Relaxed point defects in Rb2MgZn2Sn2S8 (C2)

Each is one defect in a periodic cell, named by the atoms that it adds and removes. Nearby atoms may have rearranged, and its site needn't be the most stable one. Unless it was free, the lattice is the bulk crystal's, which may come from another functional.

Rb in place of one S atom (Mg4Rb9S31Sn8Zn8, charge -2, atomic moments summing to 0.7 μB), relaxed in r2SCAN:
60
Lattice="10.8078 0 0.0046 5.399 0 10.814 2.6995 -12.7277 5.407" pbc="T T T"
S 3.718 -1.427 1.3
S 9.443 -1.526 1.385
Sn 11.003 -2.963 2.829
Sn 5.525 -2.643 2.795
S 9.345 -4.539 3.928
S 9.394 -8.511 3.984
Rb 12.113 -6.375 3.997
Rb 6.669 -6.324 4.002
S 3.929 -4.424 3.974
S 4.06 -8.465 4.085
Rb 12.485 -0.305 4.155
S 7.599 -1.038 4.634
Sn 10.764 -9.982 5.313
Sn 5.356 -9.963 5.438
Zn 8.278 -3.051 5.389
Mg 5.643 -0.015 5.401
Zn 3.095 -3.327 5.693
S 10.114 -1.887 6.383
S 3.994 -1.446 6.643
S 6.776 -8.522 6.734
S 12.081 -8.465 6.663
Rb 4.105 -6.515 6.747
Rb 9.455 -6.334 6.661
S 6.76 -4.319 6.711
S 9.468 -11.382 6.787
S 3.901 -11.298 6.823
S 12.329 -4.5 6.85
Zn 8.159 -9.894 8.048
Zn 13.453 -9.742 8.113
Sn 5.442 -2.836 8.074
Sn 11.06 -2.936 8.255
S 12.016 -11.088 9.338
S 9.369 -8.281 9.33
S 6.882 -1.369 9.282
S 6.963 -11.285 9.438
S 14.863 -8.438 9.421
Rb 6.695 -6.427 9.398
S 9.435 -4.291 9.372
S 14.841 -4.249 9.385
Rb 12.196 -6.38 9.483
S 12.338 -1.405 9.549
Sn 10.74 -9.625 10.716
Zn 8.036 -2.919 10.768
Mg 10.688 -0.112 10.849
Mg 16.144 -0.122 10.763
Zn 13.546 -2.922 10.94
Sn 16.121 -9.972 11.015
Mg 11.897 -12.436 11.512
S 6.688 -4.436 11.899
S 12.107 -4.339 12.049
Rb 14.843 -6.356 12.084
Rb 9.419 -6.212 12.111
S 6.861 -8.39 12.218
S 12.086 -8.317 12.206
S 14.269 -11.488 12.259
S 9.629 -11.154 12.251
Zn 13.364 -9.857 13.531
Zn 8.108 -9.802 13.559
S 17.54 -11.358 14.676
S 12.05 -11.369 14.811

Mg in place of one S atom (Mg5Rb8S31Sn8Zn8, charge +2), relaxed in r2SCAN:
60
Lattice="10.8078 0 0.0046 5.399 0 10.814 2.6995 -12.7277 5.407" pbc="T T T"
S 4.042 -1.359 1.267
S 9.332 -1.297 1.35
Sn 10.715 -2.774 2.627
Sn 5.479 -2.752 2.732
S 4.04 -8.354 4.02
Rb 6.715 -6.259 3.998
Rb 12.149 -6.319 4.043
S 4.013 -4.133 4.028
S 6.89 -1.305 4.025
S 9.331 -8.403 4.146
S 9.433 -4.199 4.056
S 12.151 -1.362 4.095
Sn 10.828 -9.831 5.38
Zn 8.103 -2.801 5.419
Sn 5.686 -9.527 5.54
Zn 2.743 -2.803 5.472
Mg 5.497 -0.025 5.549
S 3.991 -11.205 6.69
Rb 3.997 -6.303 6.689
S 6.745 -4.254 6.718
S 12.155 -4.208 6.725
S 9.528 -11.365 6.763
S 12.138 -8.415 6.801
Rb 9.475 -6.279 6.77
S 3.948 -1.35 6.837
S 9.309 -1.363 6.826
Mg 5.341 -12.642 8.033
Zn 13.469 -9.856 8.105
Sn 5.395 -2.812 8.112
Sn 10.799 -2.763 8.103
Zn 8.562 -10.179 8.395
S 14.973 -8.462 9.294
S 12.081 -11.26 9.38
S 6.839 -1.344 9.369
S 12.269 -1.34 9.367
S 6.809 -11.292 9.462
S 9.452 -8.429 9.477
Rb 6.767 -6.296 9.477
Rb 12.186 -6.311 9.46
S 9.448 -4.222 9.473
S 14.835 -4.232 9.49
Zn 8.045 -2.814 10.713
Zn 13.493 -2.766 10.78
Mg 13.393 -12.628 10.892
Sn 10.858 -9.838 10.905
Sn 16.157 -9.804 10.886
S 12.161 -4.18 12.13
S 6.75 -8.398 12.176
S 12.256 -8.372 12.16
Rb 9.455 -6.304 12.179
Rb 14.87 -6.307 12.172
S 6.777 -4.163 12.151
S 14.881 -11.278 12.268
S 9.507 -11.239 12.307
Zn 13.46 -9.866 13.575
Zn 8.154 -9.782 13.583
S 12.003 -11.231 14.74
S 17.464 -11.237 14.694
Mg 13.494 -12.591 16.014
Mg 8.037 -12.668 16.089

Mg in place of one S atom (Mg5Rb8S31Sn8Zn8, charge +4), loosely relaxed in r2SCAN:
60
Lattice="10.8078 0 0.0046 5.399 0 10.814 2.6995 -12.7277 5.407" pbc="T T T"
S 4.066 -1.395 1.314
S 9.212 -1.336 1.481
Sn 10.716 -2.762 2.686
Sn 5.5 -2.77 2.82
S 3.984 -8.418 3.955
Rb 6.723 -6.284 4.08
Rb 12.121 -6.217 4.06
S 9.438 -4.192 4.108
S 4.012 -4.143 4.088
S 6.895 -1.274 4.086
S 12.19 -1.315 4.082
S 9.379 -8.329 4.187
Sn 10.826 -9.794 5.406
Zn 2.745 -2.779 5.498
Zn 8.132 -2.782 5.454
Mg 5.513 -0.063 5.649
S 3.969 -11.297 6.506
Rb 4.001 -6.265 6.702
S 6.755 -4.219 6.74
S 12.153 -4.166 6.748
S 9.647 -11.362 6.831
S 12.158 -8.37 6.786
Rb 9.501 -6.221 6.832
S 3.923 -1.321 6.893
S 9.303 -1.322 6.857
Mg 5.4 -12.627 8.002
Zn 13.417 -9.803 8.072
Sn 5.385 -2.803 8.117
Sn 10.804 -2.723 8.131
Zn 8.685 -10.232 8.49
S 15.021 -8.508 9.148
S 12.127 -11.263 9.427
S 6.785 -1.301 9.438
S 12.328 -1.341 9.39
S 6.881 -11.309 9.49
Rb 12.196 -6.257 9.473
Rb 6.776 -6.205 9.469
S 9.445 -4.174 9.495
S 14.854 -4.22 9.513
S 9.493 -8.456 9.582
Zn 8.044 -2.795 10.741
Mg 15.911 -0.105 10.726
Sn 16.166 -9.8 10.784
Zn 13.48 -2.807 10.816
Mg 13.452 -12.652 10.937
Sn 10.963 -9.799 10.952
S 6.643 -8.262 12.067
S 14.966 -11.245 12.248
S 12.303 -8.329 12.23
Rb 9.451 -6.212 12.166
Rb 14.852 -6.201 12.177
S 12.148 -4.193 12.187
S 6.77 -4.123 12.177
S 9.493 -11.131 12.495
Zn 7.819 -9.626 13.425
Zn 13.691 -9.712 13.49
S 12.418 -11.311 14.673
S 17.451 -11.203 14.697
Sn 10.257 -10.576 15.1
Mg 13.647 -12.724 16.213

Mg in place of one S atom (Mg5Rb8S31Sn8Zn8, charge -2), relaxed in r2SCAN:
60
Lattice="10.8078 0 0.0046 5.399 0 10.814 2.6995 -12.7277 5.407" pbc="T T T"
Mg 10.731 -0.153 0.273
S 9.118 -1.597 1.272
S 4.038 -1.447 1.372
Sn 5.481 -2.902 2.756
Sn 10.728 -2.717 2.896
Mg 2.773 -0.498 3.292
S 4.011 -8.288 3.939
S 9.55 -8.516 4.008
S 9.255 -4.471 4.023
S 6.868 -1.415 4.026
Rb 6.706 -6.499 4.06
Rb 12.139 -6.282 4.053
S 3.999 -4.163 4.106
Mg 10.996 -0.17 4.928
Zn 13.377 -2.341 5.241
Sn 10.839 -9.945 5.444
Zn 8.123 -2.952 5.353
Sn 5.19 -10.002 5.513
Mg 5.527 -0.035 5.549
S 9.452 -1.376 6.509
S 12.209 -4.08 6.586
Rb 9.484 -6.353 6.728
Rb 4.06 -6.337 6.681
S 12.244 -8.557 6.839
S 6.826 -8.377 6.754
S 6.765 -4.234 6.795
S 9.484 -11.33 6.875
S 4.035 -1.34 6.912
S 14.414 -12.072 7.797
Zn 8.161 -9.748 7.997
Sn 10.765 -2.757 7.977
Sn 5.429 -2.782 8.191
Zn 13.361 -10.026 8.332
S 6.91 -11.285 9.429
S 14.852 -8.54 9.388
Rb 6.736 -6.38 9.439
Rb 12.134 -6.37 9.399
S 14.805 -4.342 9.392
S 9.434 -4.222 9.386
S 12.181 -1.432 9.389
S 11.868 -11.348 9.536
S 9.435 -8.421 9.513
S 6.871 -1.36 9.56
Zn 13.406 -2.969 10.698
Sn 16.188 -9.933 10.826
Zn 8.02 -2.938 10.819
Sn 10.723 -9.871 10.982
S 14.838 -11.423 12.091
Rb 14.866 -6.307 12.139
S 12.063 -4.37 12.094
S 6.702 -4.281 12.138
S 6.716 -8.489 12.172
S 12.233 -8.425 12.166
Rb 9.369 -6.295 12.153
S 9.435 -11.277 12.434
Zn 13.548 -9.939 13.48
Zn 8.084 -9.789 13.64
S 12.186 -11.261 14.731
S 17.656 -11.349 14.933
Mg 13.518 -12.645 16.133

Mg in place of one S atom (Mg5Rb8S31Sn8Zn8, charge -4), loosely relaxed in r2SCAN:
60
Lattice="10.8078 0 0.0046 5.399 0 10.814 2.6995 -12.7277 5.407" pbc="T T T"
S 3.002 -0.694 0.869
S 9.412 -1.294 1.19
Sn 5.338 -2.623 2.483
Sn 10.804 -2.844 2.784
S 4.004 -8.266 3.893
Rb 6.633 -6.368 4.013
Rb 12.169 -6.207 3.998
S 9.616 -8.417 4.101
S 4.044 -4.245 4.069
S 9.262 -4.6 4.215
S 6.919 -1.479 4.155
S 12.395 -1.104 4.397
Sn 5.166 -10.054 5.309
Sn 10.879 -9.992 5.433
Zn 8.069 -3.043 5.375
Zn 2.786 -2.843 5.363
Mg 5.478 -0.107 5.456
Mg 3.074 -12.709 5.558
S 6.745 -8.475 6.654
Rb 4.017 -6.453 6.695
S 12.19 -4.246 6.735
S 9.392 -11.376 6.776
Rb 9.466 -6.406 6.809
S 6.67 -4.386 6.776
S 9.336 -1.509 6.758
S 3.901 -1.384 6.809
S 12.278 -8.678 6.874
Zn 8.133 -9.779 7.939
Zn 13.704 -10.391 7.966
Sn 5.285 -2.892 8.05
Mg 4.87 -12.216 8.145
Sn 10.813 -2.808 8.111
S 6.745 -1.423 9.173
S 6.834 -11.243 9.379
S 9.447 -8.457 9.433
S 14.845 -8.518 9.39
Rb 6.727 -6.431 9.363
Rb 12.16 -6.361 9.431
S 14.741 -4.306 9.437
S 12.086 -11.344 9.521
S 9.433 -4.217 9.477
S 12.113 -1.373 9.536
Zn 7.861 -2.833 10.67
Sn 5.403 -9.827 10.822
Sn 10.784 -9.896 10.875
Zn 13.515 -2.818 10.868
Mg 13.461 -12.63 11.049
S 6.825 -4.435 11.887
S 6.776 -8.381 12.14
S 12.203 -8.355 12.105
Rb 9.518 -6.222 12.117
S 12.289 -4.332 12.14
Rb 14.898 -6.281 12.165
S 9.364 -11.243 12.296
S 14.986 -11.205 12.353
Zn 13.606 -9.686 13.511
Zn 8.073 -9.75 13.567
S 12.215 -11.149 14.49
S 17.745 -11.327 14.887
Mg 13.212 -12.621 16.094

Mg in place of one S atom (Mg5Rb8S31Sn8Zn8, charge +3, atomic moments summing to 0.6 μB), relaxed in r2SCAN:
60
Lattice="10.8078 0 0.0046 5.399 0 10.814 2.6995 -12.7277 5.407" pbc="T T T"
S 4.048 -1.37 1.273
S 9.306 -1.294 1.38
Sn 10.71 -2.77 2.637
Sn 5.493 -2.753 2.749
S 3.992 -8.36 3.995
Rb 12.116 -6.274 4.045
Rb 6.726 -6.229 4.005
S 4.015 -4.134 4.032
S 6.904 -1.298 4.03
S 9.431 -4.191 4.069
S 12.154 -1.36 4.096
S 9.303 -8.402 4.19
Sn 5.423 -9.799 5.287
Sn 10.831 -9.824 5.396
Zn 8.11 -2.79 5.433
Zn 2.75 -2.798 5.475
Mg 5.509 -0.04 5.561
S 3.944 -11.252 6.711
Rb 3.987 -6.246 6.702
S 6.754 -4.249 6.723
S 12.158 -4.196 6.725
S 9.548 -11.367 6.777
S 12.154 -8.392 6.789
Rb 9.495 -6.244 6.791
S 3.949 -1.344 6.844
S 9.312 -1.341 6.841
Mg 5.373 -12.669 8.055
Zn 13.433 -9.808 8.138
Sn 5.398 -2.809 8.108
Sn 10.807 -2.751 8.103
Zn 8.624 -10.217 8.452
S 15.012 -8.464 9.256
S 12.09 -11.248 9.393
S 6.839 -1.337 9.372
S 12.297 -1.339 9.357
S 6.824 -11.293 9.471
S 9.465 -8.428 9.496
Rb 6.779 -6.255 9.496
Rb 12.194 -6.291 9.467
S 9.457 -4.206 9.477
S 14.845 -4.224 9.495
Zn 8.039 -2.816 10.71
Mg 16.082 -0.003 10.663
Zn 13.498 -2.77 10.784
Mg 13.407 -12.633 10.895
Sn 10.869 -9.827 10.92
Sn 16.173 -9.801 10.871
S 12.166 -4.177 12.136
S 6.747 -8.374 12.174
S 12.251 -8.357 12.189
Rb 9.46 -6.255 12.162
Rb 14.869 -6.286 12.168
S 6.776 -4.151 12.159
S 14.896 -11.266 12.265
S 9.519 -11.239 12.322
Zn 8.075 -9.814 13.494
Zn 13.521 -9.815 13.535
S 12.078 -11.301 14.68
S 17.452 -11.231 14.697
Mg 13.548 -12.652 16.066

Mg in place of one S atom (Mg5Rb8S31Sn8Zn8, charge -1, atomic moments summing to 0.5 μB), relaxed in r2SCAN:
60
Lattice="10.8078 0 0.0046 5.399 0 10.814 2.6995 -12.7277 5.407" pbc="T T T"
Mg 10.773 -0.111 0.342
S 9.257 -1.631 1.391
S 4.023 -1.455 1.359
Sn 5.511 -2.883 2.725
Sn 10.934 -2.775 2.921
Mg 2.763 -0.507 3.258
S 9.534 -8.533 3.989
S 4.037 -8.33 3.953
Rb 12.15 -6.36 4.04
S 9.352 -4.418 4.03
S 6.881 -1.411 4.016
Rb 6.749 -6.495 4.057
S 4.039 -4.227 4.052
Zn 8.155 -2.935 5.348
Zn 2.788 -2.687 5.336
Sn 10.818 -9.955 5.438
Sn 5.177 -10.062 5.497
Mg 5.546 -0.011 5.517
S 9.473 -1.364 6.523
S 12.216 -4.14 6.605
S 6.787 -8.421 6.725
Rb 4.075 -6.397 6.696
Rb 9.459 -6.355 6.718
S 12.215 -8.539 6.816
S 6.748 -4.201 6.765
S 3.997 -1.34 6.826
S 9.454 -11.335 6.862
S 14.338 -12.078 7.977
Zn 8.14 -9.751 7.988
Sn 10.82 -2.729 7.989
Sn 5.414 -2.766 8.175
Zn 13.319 -9.963 8.343
S 6.877 -11.315 9.419
S 14.834 -8.521 9.406
Rb 6.711 -6.372 9.412
Rb 12.125 -6.358 9.395
S 14.801 -4.307 9.383
S 9.452 -4.191 9.354
S 12.24 -1.418 9.417
S 11.688 -11.232 9.47
S 9.359 -8.374 9.503
S 6.84 -1.337 9.545
Mg 13.438 -12.625 10.372
Sn 16.181 -9.926 10.816
Zn 8.014 -2.939 10.77
Zn 13.484 -2.926 10.767
Sn 10.63 -9.792 11.007
S 14.817 -11.43 12.064
Rb 9.39 -6.304 12.143
Rb 14.873 -6.298 12.14
S 12.097 -4.353 12.092
S 6.748 -4.333 12.097
S 6.713 -8.511 12.181
S 12.216 -8.408 12.158
S 9.418 -11.278 12.443
Zn 13.52 -9.934 13.473
Zn 8.063 -9.809 13.667
S 12.167 -11.285 14.693
S 17.655 -11.375 14.966
Mg 13.508 -12.639 16.108

Mg in place of one S atom (Mg5Rb8S31Sn8Zn8, charge -3, atomic moments summing to 0.7 μB), loosely relaxed in r2SCAN:
60
Lattice="10.8078 0 0.0046 5.399 0 10.814 2.6995 -12.7277 5.407" pbc="T T T"
S 2.958 -0.68 0.846
S 9.42 -1.284 1.194
Sn 5.344 -2.62 2.493
Sn 10.719 -2.827 2.694
S 4.05 -8.266 3.893
Rb 6.718 -6.347 4.019
Rb 12.206 -6.278 4.043
S 9.618 -8.435 4.075
S 4.063 -4.268 4.062
S 6.929 -1.459 4.147
S 9.394 -4.437 4.174
S 12.227 -1.307 4.253
Sn 5.203 -10.024 5.348
Sn 10.876 -9.992 5.443
Zn 8.083 -2.961 5.417
Zn 2.761 -2.91 5.35
Mg 5.476 -0.092 5.449
Mg 3.102 -12.685 5.518
S 6.792 -8.439 6.67
Rb 4.048 -6.471 6.701
S 3.849 -1.392 6.743
S 9.398 -11.378 6.789
Rb 9.486 -6.394 6.789
S 6.707 -4.367 6.752
S 12.18 -4.27 6.777
S 9.338 -1.481 6.819
S 12.278 -8.666 6.869
Zn 13.707 -10.363 7.998
Zn 8.133 -9.785 7.954
Sn 5.254 -2.891 7.99
Mg 4.821 -12.235 8.147
Sn 10.815 -2.812 8.142
S 6.701 -1.432 9.137
S 6.797 -11.28 9.371
S 9.431 -8.455 9.442
S 14.862 -8.505 9.392
Rb 6.742 -6.388 9.401
Rb 12.164 -6.392 9.444
S 14.761 -4.304 9.431
S 12.069 -11.337 9.509
S 9.41 -4.198 9.526
S 12.123 -1.386 9.566
Zn 7.856 -2.786 10.659
Sn 5.408 -9.831 10.812
Sn 10.774 -9.894 10.881
Zn 13.503 -2.846 10.858
Mg 13.431 -12.652 11.006
S 6.788 -4.318 12.018
S 6.778 -8.399 12.145
S 12.213 -8.371 12.112
Rb 9.51 -6.225 12.133
Rb 14.899 -6.321 12.162
S 12.304 -4.333 12.166
S 9.367 -11.256 12.302
S 14.991 -11.253 12.298
Zn 13.611 -9.728 13.493
Zn 8.104 -9.751 13.578
S 12.218 -11.151 14.52
S 17.743 -11.325 14.893
Mg 13.211 -12.623 16.121

Mg in place of one S atom (Mg5Rb8S31Sn8Zn8, charge -5, atomic moments summing to 0.7 μB), loosely relaxed in r2SCAN:
60
Lattice="10.8078 0 0.0046 5.399 0 10.814 2.6995 -12.7277 5.407" pbc="T T T"
S 2.819 -0.75 0.892
S 9.464 -1.385 1.216
Sn 5.365 -2.553 2.453
Sn 10.977 -2.88 2.745
S 4.066 -8.244 3.895
S 9.558 -8.3 4.025
Rb 6.695 -6.337 3.991
Rb 12.184 -6.266 3.994
S 4.014 -4.173 3.997
S 9.338 -4.479 4.143
S 6.916 -1.469 4.178
S 12.347 -1.023 4.472
Zn 2.752 -2.8 5.323
Mg 7.714 -12.668 5.399
Sn 5.149 -10.032 5.379
Zn 8.103 -3.009 5.372
Mg 5.461 -0.074 5.45
Sn 10.828 -10.039 5.484
S 6.76 -8.443 6.664
Rb 4.036 -6.441 6.669
Rb 9.509 -6.417 6.736
S 6.695 -4.424 6.71
S 12.204 -4.231 6.715
S 9.333 -1.491 6.781
S 3.899 -1.393 6.798
S 12.359 -8.581 6.879
S 9.218 -11.543 6.962
Zn 13.77 -10.211 8.008
Zn 8.079 -9.818 7.955
Sn 5.277 -2.95 7.969
Sn 10.831 -2.804 8.098
Mg 4.787 -12.16 8.172
S 6.781 -1.534 9.08
Rb 6.759 -6.494 9.307
S 6.775 -11.236 9.431
S 9.434 -8.453 9.393
Rb 12.162 -6.395 9.418
S 14.727 -4.319 9.394
S 9.459 -4.248 9.441
S 12.152 -11.281 9.487
S 14.879 -8.439 9.48
S 12.067 -1.385 9.588
Zn 7.837 -2.92 10.632
Sn 10.772 -9.892 10.833
Mg 5.776 -0.143 10.838
Sn 16.186 -9.831 10.906
Zn 13.518 -2.838 10.86
Mg 13.423 -12.55 11.108
S 6.818 -4.569 11.788
S 12.165 -8.355 12.101
Rb 9.529 -6.242 12.104
S 12.262 -4.318 12.14
S 6.817 -8.405 12.168
Rb 14.883 -6.282 12.153
S 9.397 -11.259 12.278
S 14.938 -11.167 12.445
Zn 8.141 -9.757 13.584
Zn 13.554 -9.631 13.587
S 12.204 -11.159 14.564
S 17.904 -11.339 14.902

Mg in place of one Rb atom (Mg5Rb7S32Sn8Zn8, charge +1), relaxed in r2SCAN:
60
Lattice="10.8078 0 0.0046 5.399 0 10.814 2.6995 -12.7277 5.407" pbc="T T T"
S 9.321 -1.459 1.319
S 4.007 -1.441 1.457
Sn 10.743 -2.856 2.658
Sn 5.494 -2.829 2.721
S 12.124 -1.246 3.856
S 4.019 -8.504 4.042
S 6.906 -1.408 4.028
S 9.43 -8.515 4.06
Rb 6.659 -6.47 4.138
Rb 12.223 -6.489 4.111
S 9.448 -4.307 4.088
S 3.972 -4.213 4.135
Zn 13.302 -2.617 5.166
Mg 8.091 -12.72 5.425
Sn 10.789 -9.965 5.431
Sn 5.374 -9.899 5.445
Zn 8.118 -2.87 5.38
Mg 13.491 -12.638 5.524
S 12.269 -4.197 6.643
Mg 4.029 -4.231 6.685
S 6.772 -8.494 6.801
S 12.167 -8.507 6.756
Rb 9.447 -6.449 6.762
S 6.625 -4.191 6.804
S 4.03 -1.478 6.794
S 9.352 -1.457 6.787
S 9.486 -11.386 6.889
S 4.114 -11.323 6.932
Zn 8.086 -9.93 8.119
Zn 13.508 -9.872 8.131
Sn 10.817 -2.814 8.124
Sn 5.631 -2.553 8.324
S 14.888 -4.182 9.297
S 6.697 -11.389 9.375
S 12.075 -11.328 9.353
Rb 6.642 -6.459 9.387
Rb 12.246 -6.472 9.372
S 9.437 -4.293 9.426
S 12.252 -1.4 9.412
S 9.418 -8.49 9.461
S 14.853 -8.503 9.488
S 7.044 -1.221 9.617
Mg 8.124 -12.717 10.801
Mg 13.425 -12.671 10.831
Sn 16.186 -9.975 10.838
Sn 10.776 -9.934 10.828
Zn 13.439 -2.869 10.782
Zn 8.198 -2.892 10.9
Rb 9.426 -6.44 12.136
S 6.753 -4.285 12.134
S 6.757 -8.54 12.195
S 12.155 -8.497 12.188
Rb 14.862 -6.457 12.209
S 12.167 -4.329 12.151
S 9.499 -11.385 12.285
S 14.872 -11.394 12.299
Zn 8.102 -9.945 13.543
Zn 13.481 -9.93 13.538
S 17.506 -11.394 14.792
S 12.088 -11.347 14.812

Mg in place of one Rb atom (Mg5Rb7S32Sn8Zn8, charge +2, atomic moments summing to 0.7 μB), relaxed in r2SCAN:
60
Lattice="10.8078 0 0.0046 5.399 0 10.814 2.6995 -12.7277 5.407" pbc="T T T"
Mg 5.396 -0.02 0.023
S 9.309 -1.454 1.325
S 3.999 -1.437 1.462
Sn 5.496 -2.819 2.721
Sn 10.737 -2.846 2.66
S 12.132 -1.238 3.845
S 4.02 -8.525 4.035
S 6.915 -1.404 4.025
S 9.422 -8.52 4.066
Rb 12.219 -6.436 4.104
S 9.451 -4.307 4.088
S 3.976 -4.207 4.138
Rb 6.649 -6.412 4.153
Zn 13.291 -2.623 5.154
Sn 10.788 -9.991 5.427
Sn 5.385 -9.94 5.441
Zn 8.12 -2.867 5.38
Mg 5.424 -0.018 5.395
Mg 13.493 -12.668 5.524
S 12.265 -4.195 6.637
S 12.179 -8.516 6.747
Mg 4.026 -4.213 6.69
S 6.776 -8.514 6.807
Rb 9.453 -6.391 6.759
S 6.624 -4.183 6.801
S 4.028 -1.475 6.802
S 9.344 -1.453 6.797
S 9.491 -11.393 6.891
S 4.113 -11.33 6.933
Zn 8.091 -9.961 8.128
Zn 13.5 -9.901 8.13
Sn 10.821 -2.804 8.121
Sn 5.632 -2.548 8.328
S 14.895 -4.18 9.306
S 6.696 -11.396 9.378
S 12.074 -11.337 9.354
Rb 6.644 -6.405 9.393
Rb 12.251 -6.413 9.366
S 9.443 -4.285 9.427
S 12.256 -1.392 9.407
S 9.417 -8.498 9.455
S 14.846 -8.519 9.487
S 7.05 -1.215 9.612
Mg 13.425 -12.703 10.828
Sn 10.77 -9.959 10.825
Sn 16.188 -10.005 10.846
Zn 13.442 -2.865 10.775
Zn 8.196 -2.885 10.898
Rb 9.431 -6.384 12.126
S 6.747 -4.276 12.134
S 12.166 -4.323 12.149
S 6.757 -8.548 12.2
S 12.154 -8.512 12.197
Rb 14.859 -6.403 12.201
S 9.494 -11.39 12.285
S 14.868 -11.406 12.3
Zn 8.09 -9.976 13.542
Zn 13.488 -9.953 13.541
S 12.097 -11.361 14.806
S 17.502 -11.407 14.793

Zn in place of one S atom (Mg4Rb8S31Sn8Zn9, charge +2), loosely relaxed in r2SCAN:
60
Lattice="10.8078 0 0.0046 5.399 0 10.814 2.6995 -12.7277 5.407" pbc="T T T"
S 4.026 -1.368 1.269
S 9.396 -1.265 1.33
Sn 10.736 -2.801 2.587
Sn 5.498 -2.816 2.728
Zn 2.892 -0.162 2.816
S 9.462 -8.435 4.015
Rb 6.704 -6.498 4.045
Rb 12.172 -6.363 4.022
S 4.004 -4.173 4.008
S 9.443 -4.204 4.011
S 6.884 -1.318 3.973
S 12.167 -1.335 4.039
S 4.029 -8.495 4.051
Sn 10.775 -9.892 5.399
Zn 8.097 -2.811 5.371
Mg 5.457 -0.016 5.45
Zn 2.762 -2.832 5.466
Sn 5.108 -10.208 5.56
S 6.657 -8.563 6.705
Rb 4.058 -6.395 6.699
Rb 9.405 -6.343 6.713
S 6.742 -4.237 6.669
S 12.147 -4.215 6.689
S 9.506 -11.338 6.846
S 12.175 -8.446 6.756
S 9.315 -1.383 6.77
S 3.945 -1.343 6.796
Zn 8.123 -9.795 7.933
Sn 5.407 -2.804 8.062
Sn 10.795 -2.765 8.073
Zn 13.1 -9.638 8.45
S 6.88 -1.344 9.338
S 11.985 -11.357 9.379
S 6.735 -11.301 9.371
S 9.406 -8.464 9.411
S 14.841 -8.514 9.367
Rb 6.739 -6.393 9.371
Rb 12.124 -6.241 9.436
S 9.437 -4.222 9.445
S 12.264 -1.357 9.366
S 14.861 -4.218 9.464
Zn 8.022 -2.853 10.685
Zn 13.522 -2.761 10.75
Mg 13.399 -12.62 10.892
Sn 10.697 -9.886 10.86
Sn 16.102 -9.894 10.881
S 6.743 -8.46 12.096
S 12.17 -8.445 12.094
Rb 14.845 -6.348 12.139
S 6.783 -4.2 12.122
S 12.197 -4.193 12.107
Rb 9.448 -6.355 12.155
S 9.431 -11.307 12.303
S 14.867 -11.336 12.308
Zn 8.082 -9.807 13.546
Zn 13.424 -9.851 13.562
S 12.071 -11.288 14.715
S 17.502 -11.284 14.763
Mg 8.112 -12.7 16.066
Mg 13.554 -12.571 16.053

Zn in place of one S atom (Mg4Rb8S31Sn8Zn9, charge +4), loosely relaxed in r2SCAN:
60
Lattice="10.8078 0 0.0046 5.399 0 10.814 2.6995 -12.7277 5.407" pbc="T T T"
S 4.032 -1.359 1.345
S 9.206 -1.344 1.499
Sn 10.732 -2.758 2.687
Sn 5.488 -2.762 2.824
S 3.991 -8.467 3.978
S 12.226 -1.274 4.042
Rb 6.725 -6.285 4.078
Rb 12.123 -6.229 4.055
S 9.448 -4.174 4.117
S 4.003 -4.136 4.092
S 6.881 -1.26 4.08
S 9.389 -8.34 4.181
Mg 8.229 -12.709 5.412
Sn 10.834 -9.802 5.413
Zn 2.746 -2.754 5.494
Zn 8.133 -2.754 5.45
Mg 5.476 -0.043 5.614
S 4.024 -11.346 6.596
Rb 4.003 -6.252 6.703
S 6.757 -4.191 6.741
S 12.151 -4.143 6.739
S 9.662 -11.379 6.833
S 12.178 -8.386 6.79
Rb 9.508 -6.218 6.833
S 9.322 -1.299 6.843
S 3.914 -1.299 6.896
Zn 5.39 -12.686 7.985
Zn 13.447 -9.813 8.084
Sn 5.384 -2.774 8.116
Sn 10.805 -2.707 8.131
Zn 8.641 -10.269 8.472
S 15.008 -8.474 9.165
S 6.807 -11.352 9.413
S 12.14 -11.266 9.419
S 12.315 -1.33 9.409
Rb 12.187 -6.251 9.467
Rb 6.778 -6.198 9.468
S 9.444 -4.153 9.501
S 14.858 -4.199 9.514
S 6.788 -1.274 9.452
S 9.466 -8.491 9.56
Zn 8.043 -2.778 10.748
Sn 16.158 -9.816 10.757
Zn 13.473 -2.8 10.82
Mg 15.933 -0.104 10.789
Mg 13.48 -12.632 10.926
Sn 10.949 -9.818 10.934
S 6.653 -8.296 12.053
S 12.283 -8.331 12.211
Rb 9.448 -6.233 12.165
Rb 14.855 -6.205 12.173
S 12.13 -4.185 12.186
S 6.776 -4.122 12.172
S 14.98 -11.241 12.262
S 9.495 -11.162 12.465
Zn 7.847 -9.65 13.408
Zn 13.68 -9.704 13.473
S 12.418 -11.301 14.677
S 17.504 -11.209 14.733
Sn 10.242 -10.637 15.133
